Relaxed structures from a DFT study of Fe on Ga's site at the coherent twin boundary on (111) in GaSb (F-43m)

They can include metastable forms and reference structures, such as a clean host or a free molecule. Learned potentials proposed many of the starting structures, and made any amorphous part.

A guest at one site (FeGa119Sb120, net moment 5 μB), relaxed in r2SCAN:
240
Lattice="13.009 -7.5107 0 0 15.0215 0 0 0 35.4334" pbc="T T T"
Sb 10.839 -3.753 2.639
Sb 0.004 0.003 2.642
Sb 8.668 0.003 2.642
Sb 13.007 0.001 2.639
Sb 10.843 3.757 2.639
Sb 4.337 7.505 2.642
Sb 8.675 7.512 2.639
Sb 2.169 11.263 2.639
Sb 6.504 11.264 2.639
Sb 4.336 0.034 2.652
Sb 2.197 3.738 2.652
Sb 6.476 3.739 2.653
Ga 8.673 -5.007 3.526
Ga 2.177 -1.252 3.519
Ga 6.495 -1.251 3.519
Ga 10.838 -1.249 3.524
Ga 0.005 2.511 3.519
Fe 4.336 2.504 3.523
Ga 8.668 2.512 3.52
Ga 2.164 6.251 3.519
Ga 6.509 6.251 3.52
Ga 10.844 6.261 3.524
Ga 0 10.014 3.526
Ga 4.337 10.011 3.524
Sb 4.337 2.504 6.137
Sb 8.673 -5.007 6.178
Sb 10.841 -1.251 6.177
Sb 2.17 -1.247 6.175
Sb 6.502 -1.247 6.174
Sb 0.005 2.504 6.174
Sb 8.668 2.504 6.175
Sb 2.171 6.255 6.174
Sb 6.502 6.255 6.175
Sb 10.841 6.259 6.177
Sb 0 10.015 6.178
Sb 4.337 10.015 6.177
Ga 10.844 -6.258 7.064
Ga 4.337 -2.501 7.064
Ga 8.671 -2.5 7.064
Ga 2.178 1.258 7.067
Ga 6.496 1.258 7.068
Ga 10.839 1.253 7.064
Ga 0.002 5.007 7.064
Ga 4.337 4.997 7.068
Ga 8.672 5.007 7.064
Ga 2.17 8.76 7.064
Ga 6.505 8.76 7.064
Ga 0.003 12.521 7.064
Sb 10.84 -6.259 9.737
Sb 8.671 -2.504 9.736
Sb 13.007 -2.503 9.737
Sb 2.168 1.252 9.74
Sb 6.503 1.252 9.74
Sb 10.839 1.252 9.737
Sb 4.335 5.006 9.74
Sb 8.673 5.007 9.737
Sb 2.167 8.761 9.737
Sb 6.503 8.761 9.737
Sb 0 12.518 9.737
Sb 4.335 12.516 9.737
Ga 13.007 -5.007 10.626
Ga 6.502 -1.254 10.626
Ga 10.838 -1.252 10.625
Ga 4.335 2.503 10.629
Ga 8.671 2.504 10.626
Ga 13.007 2.503 10.625
Ga 2.165 6.258 10.626
Ga 6.504 6.258 10.626
Ga 10.84 6.259 10.625
Ga 4.335 10.012 10.625
Ga 8.671 10.014 10.625
Ga 2.167 13.768 10.626
Sb 8.672 -5.007 13.277
Sb 2.168 -1.252 13.278
Sb 6.504 -1.252 13.278
Sb 10.84 -1.252 13.277
Sb 0 2.504 13.278
Sb 4.336 2.504 13.281
Sb 8.672 2.504 13.278
Sb 2.168 6.258 13.278
Sb 6.504 6.258 13.278
Sb 10.841 6.259 13.278
Sb 0 10.014 13.277
Sb 4.336 10.014 13.277
Ga 6.504 -3.756 14.161
Ga 10.84 -3.755 14.161
Ga 0 0 14.162
Ga 4.336 -0.001 14.163
Ga 8.672 0 14.162
Ga 2.167 3.755 14.163
Ga 6.504 3.755 14.163
Ga 10.84 3.755 14.161
Ga -0.001 7.51 14.161
Ga 4.335 7.51 14.162
Ga 8.672 7.51 14.161
Ga 2.168 11.265 14.161
Sb 6.504 -3.756 16.817
Sb 10.841 -3.755 16.817
Sb 0 0 16.817
Sb 4.336 0 16.818
Sb 8.672 0 16.817
Sb 2.168 3.755 16.818
Sb 6.505 3.755 16.818
Sb 10.841 3.755 16.817
Sb 0 7.511 16.817
Sb 4.336 7.51 16.817
Sb 8.673 7.511 16.817
Sb 2.168 11.266 16.817
Ga 10.84 -6.259 17.701
Ga 4.336 -2.505 17.702
Ga 8.672 -2.504 17.701
Ga 2.168 1.251 17.702
Ga 6.504 1.251 17.702
Ga 10.84 1.251 17.702
Ga -0.001 5.007 17.702
Ga 4.336 5.007 17.702
Ga 8.672 5.007 17.702
Ga 2.167 8.762 17.702
Ga 6.504 8.762 17.701
Ga 0 12.517 17.702
Sb 10.841 -6.259 20.357
Sb 4.337 -2.504 20.357
Sb 8.673 -2.504 20.357
Sb 2.168 1.252 20.357
Sb 6.505 1.252 20.357
Sb 10.841 1.252 20.357
Sb 0 5.007 20.357
Sb 4.337 5.007 20.357
Sb 8.673 5.007 20.357
Sb 2.168 8.762 20.357
Sb 6.505 8.762 20.357
Sb 0 12.518 20.357
Ga 8.672 -5.008 21.241
Ga 2.168 -1.252 21.241
Ga 6.504 -1.252 21.241
Ga 10.84 -1.252 21.241
Ga 0 2.503 21.241
Ga 4.336 2.503 21.242
Ga 8.672 2.503 21.241
Ga 2.168 6.258 21.241
Ga 6.504 6.258 21.241
Ga 10.841 6.259 21.241
Ga 0 10.014 21.241
Ga 4.336 10.013 21.241
Sb 8.673 -5.007 23.895
Sb 2.169 -1.252 23.895
Sb 6.505 -1.252 23.895
Sb 10.841 -1.252 23.895
Sb 0.001 2.504 23.895
Sb 4.337 2.503 23.895
Sb 8.673 2.504 23.895
Sb 2.169 6.259 23.895
Sb 6.505 6.259 23.895
Sb 10.842 6.259 23.895
Sb 0.001 10.014 23.895
Sb 4.337 10.014 23.895
Ga 6.504 -3.756 24.784
Ga 10.841 -3.756 24.784
Ga 0 0 24.784
Ga 4.336 0 24.784
Ga 8.672 0 24.784
Ga 2.168 3.755 24.784
Ga 6.505 3.755 24.784
Ga 10.841 3.755 24.784
Ga 0 7.51 24.784
Ga 4.336 7.51 24.784
Ga 8.673 7.51 24.784
Ga 2.168 11.266 24.784
Sb 6.506 -3.755 27.456
Sb 10.842 -3.755 27.456
Sb 0.001 0 27.456
Sb 4.338 0.001 27.456
Sb 8.674 0 27.456
Sb 2.17 3.756 27.456
Sb 6.506 3.756 27.456
Sb 10.842 3.756 27.456
Sb 0.002 7.511 27.456
Sb 4.338 7.511 27.456
Sb 8.674 7.511 27.456
Sb 2.17 11.267 27.456
Ga 8.675 -5.006 28.344
Ga 2.17 -1.251 28.345
Ga 6.507 -1.251 28.345
Ga 10.843 -1.251 28.344
Ga 0.002 2.504 28.345
Ga 4.338 2.504 28.346
Ga 8.675 2.504 28.345
Ga 2.17 6.26 28.345
Ga 6.506 6.26 28.345
Ga 10.843 6.26 28.344
Ga 0.002 10.015 28.344
Ga 4.339 10.015 28.344
Sb 8.673 -5.007 30.996
Sb 2.169 -1.251 30.997
Sb 6.505 -1.251 30.997
Sb 10.841 -1.252 30.996
Sb 0.001 2.503 30.997
Sb 4.337 2.504 30.998
Sb 8.673 2.503 30.997
Sb 2.17 6.259 30.997
Sb 6.505 6.259 30.997
Sb 10.842 6.259 30.996
Sb 0.001 10.014 30.996
Sb 4.337 10.014 30.996
Ga 10.842 -6.258 31.88
Ga 4.338 -2.503 31.879
Ga 8.674 -2.503 31.88
Ga 2.17 1.253 31.884
Ga 6.505 1.253 31.884
Ga 10.842 1.252 31.88
Ga 0.002 5.007 31.879
Ga 4.338 5.007 31.884
Ga 8.674 5.007 31.879
Ga 2.169 8.763 31.88
Ga 6.506 8.763 31.88
Ga 0.002 12.518 31.88
Sb 10.843 -6.259 34.535
Sb 8.672 -2.502 34.534
Sb 13.007 -2.502 34.534
Sb 2.171 1.253 34.539
Sb 6.502 1.254 34.54
Sb 10.84 1.252 34.535
Sb 4.337 5.004 34.54
Sb 8.675 5.008 34.535
Sb 2.169 8.761 34.535
Sb 6.504 8.761 34.535
Sb 0.001 12.519 34.535
Sb 4.337 12.516 34.535
Ga 6.506 -3.756 35.418
Ga 10.84 -3.755 35.418
Ga 0.003 0.002 35.421
Ga 4.337 -0.004 35.429
Ga 8.671 0.002 35.421
Ga 2.165 3.758 35.429
Ga 6.51 3.758 35.429
Ga 10.843 3.756 35.418
Ga 0 7.512 35.418
Ga 4.337 7.508 35.421
Ga 8.675 7.512 35.418
Ga 2.169 11.265 35.418

A guest at one site (FeGa119Sb120, net moment 5 μB), relaxed in r2SCAN:
240
Lattice="13.009 -7.5107 0 0 15.0215 0 0 0 35.4334" pbc="T T T"
Sb 6.505 -3.755 2.64
Sb 10.844 -3.758 2.637
Sb 0.001 0.001 2.601
Sb 4.333 0 2.637
Sb 8.674 0 2.641
Sb 2.166 3.752 2.638
Sb 6.505 3.756 2.64
Sb 10.843 3.76 2.637
Sb 0.001 7.511 2.64
Sb 4.337 7.511 2.641
Sb 8.677 7.511 2.637
Sb 2.167 11.271 2.637
Ga 8.675 -5.007 3.522
Ga 6.503 -1.25 3.522
Ga 10.843 -1.254 3.523
Ga 2.16 -1.246 3.524
Ga 0.001 2.494 3.524
Ga 4.336 2.503 3.522
Ga 8.676 2.506 3.523
Ga 2.169 6.257 3.523
Ga 6.508 6.26 3.523
Ga 10.851 6.265 3.524
Ga 0.001 10.017 3.522
Ga 4.335 10.017 3.522
Sb 8.673 -5.007 6.176
Sb 2.168 -1.251 6.178
Sb 6.505 -1.251 6.176
Sb 10.841 -1.252 6.176
Sb 0 2.503 6.178
Sb 4.336 2.504 6.176
Sb 8.673 2.504 6.176
Sb 2.169 6.259 6.176
Sb 6.505 6.26 6.177
Sb 10.841 6.26 6.178
Sb 0 10.015 6.176
Sb 4.336 10.015 6.176
Ga 10.841 -6.258 7.066
Ga 4.338 -2.503 7.065
Ga 8.674 -2.503 7.065
Ga 2.169 1.252 7.066
Ga 6.505 1.253 7.065
Ga 10.842 1.253 7.065
Ga 0.001 5.009 7.065
Ga 4.337 5.007 7.065
Ga 8.673 5.007 7.065
Ga 2.169 8.764 7.065
Ga 6.506 8.764 7.065
Ga 0.001 12.518 7.066
Sb 10.84 -6.259 9.739
Sb 4.336 -2.504 9.738
Sb 8.672 -2.504 9.738
Sb 2.168 1.252 9.739
Sb 6.504 1.252 9.738
Sb 10.84 1.251 9.738
Sb 0 5.007 9.738
Sb 4.336 5.007 9.738
Sb 8.672 5.007 9.738
Sb 2.168 8.762 9.738
Sb 6.504 8.762 9.738
Sb 0 12.518 9.738
Ga 8.671 -5.008 10.626
Ga 2.167 -1.252 10.626
Ga 6.503 -1.252 10.626
Ga 10.84 -1.252 10.626
Ga -0.001 2.503 10.627
Ga 4.336 2.503 10.626
Ga 8.672 2.503 10.626
Ga 2.167 6.258 10.626
Ga 6.503 6.259 10.626
Ga 10.84 6.258 10.627
Ga -0.001 10.013 10.626
Ga 4.335 10.014 10.626
Sb 8.673 -5.007 13.279
Sb 2.168 -1.252 13.278
Sb 6.505 -1.252 13.278
Sb 10.841 -1.252 13.279
Sb 0 2.504 13.279
Sb 4.336 2.504 13.279
Sb 8.673 2.504 13.279
Sb 2.168 6.259 13.279
Sb 6.505 6.259 13.279
Sb 10.841 6.259 13.279
Sb 0 10.014 13.278
Sb 4.337 10.014 13.278
Ga 6.504 -3.756 14.162
Ga 10.84 -3.756 14.163
Ga 0 0 14.162
Ga 4.336 0 14.163
Ga 8.672 0 14.162
Ga 2.168 3.755 14.163
Ga 6.504 3.755 14.163
Ga 10.841 3.755 14.163
Ga 0 7.51 14.163
Ga 4.336 7.51 14.162
Ga 8.672 7.51 14.163
Ga 2.168 11.266 14.162
Sb 6.504 -3.755 16.818
Sb 10.841 -3.756 16.818
Sb 0 0 16.817
Sb 4.336 0 16.818
Sb 8.673 0 16.818
Sb 2.168 3.755 16.818
Sb 6.505 3.755 16.818
Sb 10.841 3.755 16.818
Sb 0 7.51 16.818
Sb 4.336 7.511 16.817
Sb 8.673 7.511 16.818
Sb 2.168 11.266 16.817
Ga 10.84 -6.259 17.702
Ga 4.336 -2.504 17.702
Ga 8.672 -2.504 17.703
Ga 2.168 1.251 17.702
Ga 6.504 1.251 17.703
Ga 10.84 1.251 17.703
Ga -0.001 5.007 17.703
Ga 4.336 5.007 17.703
Ga 8.672 5.007 17.703
Ga 2.168 8.762 17.702
Ga 6.504 8.762 17.702
Ga 0 12.517 17.702
Sb 10.841 -6.259 20.358
Sb 4.336 -2.504 20.357
Sb 8.673 -2.504 20.358
Sb 2.168 1.251 20.357
Sb 6.505 1.252 20.358
Sb 10.841 1.251 20.358
Sb 0 5.007 20.358
Sb 4.337 5.007 20.358
Sb 8.673 5.007 20.358
Sb 2.168 8.762 20.358
Sb 6.505 8.762 20.358
Sb 0 12.518 20.357
Ga 8.672 -5.008 21.242
Ga 2.168 -1.252 21.242
Ga 6.504 -1.252 21.242
Ga 10.84 -1.253 21.242
Ga 0 2.503 21.242
Ga 4.336 2.503 21.242
Ga 8.672 2.503 21.242
Ga 2.168 6.258 21.242
Ga 6.504 6.258 21.242
Ga 10.841 6.258 21.242
Ga 0 10.014 21.242
Ga 4.336 10.014 21.242
Sb 8.673 -5.007 23.895
Sb 2.168 -1.252 23.895
Sb 6.505 -1.252 23.895
Sb 10.841 -1.252 23.896
Sb 0 2.503 23.895
Sb 4.337 2.503 23.895
Sb 8.673 2.503 23.896
Sb 2.168 6.258 23.896
Sb 6.505 6.259 23.896
Sb 10.841 6.259 23.895
Sb 0 10.014 23.895
Sb 4.336 10.014 23.895
Ga 6.504 -3.756 24.784
Ga 10.841 -3.756 24.785
Ga 0 -0.001 24.785
Ga 4.336 -0.001 24.785
Ga 8.672 -0.001 24.784
Ga 2.168 3.754 24.785
Ga 6.504 3.755 24.785
Ga 10.841 3.755 24.785
Ga 0 7.51 24.784
Ga 4.336 7.51 24.784
Ga 8.673 7.51 24.785
Ga 2.168 11.266 24.784
Sb 6.505 -3.755 27.457
Sb 10.842 -3.756 27.457
Sb 0.001 0 27.458
Sb 4.337 0 27.457
Sb 8.674 0 27.456
Sb 2.169 3.755 27.457
Sb 6.506 3.756 27.457
Sb 10.842 3.756 27.457
Sb 0.001 7.51 27.457
Sb 4.337 7.511 27.456
Sb 8.674 7.511 27.457
Sb 2.169 11.267 27.457
Ga 8.675 -5.007 28.344
Ga 2.169 -1.251 28.348
Ga 6.506 -1.251 28.345
Ga 10.842 -1.251 28.345
Ga 0.002 2.503 28.348
Ga 4.338 2.504 28.344
Ga 8.675 2.504 28.345
Ga 2.17 6.259 28.345
Ga 6.506 6.26 28.345
Ga 10.843 6.26 28.348
Ga 0.002 10.015 28.344
Ga 4.338 10.015 28.345
Sb 8.67 -5.006 30.996
Sb 2.165 -1.25 31.001
Sb 6.503 -1.252 30.996
Sb 10.842 -1.253 30.997
Sb 0 2.5 31.001
Sb 4.338 2.505 30.997
Sb 8.674 2.505 30.997
Sb 2.168 6.257 30.997
Sb 6.506 6.259 30.997
Sb 10.843 6.261 31.001
Sb 0 10.012 30.996
Sb 4.335 10.016 30.996
Ga 10.837 -6.256 31.889
Ga 4.335 -2.502 31.881
Ga 8.672 -2.502 31.879
Ga 2.173 1.254 31.89
Ga 6.507 1.253 31.88
Ga 10.841 1.251 31.879
Ga 0.001 5.005 31.882
Ga 4.338 5.008 31.88
Ga 8.676 5.009 31.882
Ga 2.169 8.761 31.879
Ga 6.503 8.763 31.879
Ga 0.001 12.513 31.889
Sb 10.869 -6.276 34.547
Sb 4.332 -2.5 34.536
Sb 8.67 -2.502 34.533
Sb 2.14 1.235 34.547
Sb 10.842 1.249 34.533
Sb 6.507 1.254 34.534
Sb 0 5.001 34.536
Sb 4.339 5.008 34.534
Sb 8.677 5.01 34.536
Sb 2.168 8.76 34.533
Sb 6.502 8.765 34.533
Sb 0 12.551 34.546
Ga 6.501 -3.753 35.419
Ga 10.837 -3.763 35.414
Fe 0 0 35.417
Ga 4.332 0.008 35.414
Ga 8.673 0 35.421
Ga 2.173 3.748 35.415
Ga 6.508 3.758 35.419
Ga 10.85 3.756 35.414
Ga 0.001 7.507 35.419
Ga 4.337 7.511 35.421
Ga 8.677 7.519 35.414
Ga 2.16 11.267 35.414
